Relaxed surfaces of ZrSnMg2 (P4/nmm)

Miller indices refer to the conventional cell with roughly a = 3.3 Å, c = 16.2 Å. A slab's termination, or an adsorbate's site, needn't be the most stable one. Unless it was free, the lattice is the bulk crystal's, which may come from another functional.

A (001) slab (4 Mg, 2 Sn and 2 Zr atoms), relaxed in r2SCAN with the first 4 atoms held:
8
Lattice="3.1685 0 0 0 3.1685 0 0 0 31.0717" pbc="T T F"
Mg 2.376 2.376 12.124
Mg 0.792 0.792 14.427
Sn 2.376 2.376 16.709
Zr 0.792 0.792 18.999
Mg 2.376 2.376 7.608
Mg 0.792 0.792 9.836
Zr 2.376 2.376 21.261
Sn 0.792 0.792 23.661

A (001) slab (4 Mg, 2 Sn and 2 Zr atoms), relaxed in r2SCAN:
8
Lattice="3.1685 0 0 0 3.1685 0 0 0 31.0323" pbc="T T F"
Mg 2.376 2.376 7.523
Mg 0.792 0.792 9.774
Sn 2.376 2.376 12.087
Zr 0.792 0.792 14.366
Zr 2.376 2.376 16.666
Sn 0.792 0.792 18.945
Mg 2.376 2.376 21.259
Mg 0.792 0.792 23.509
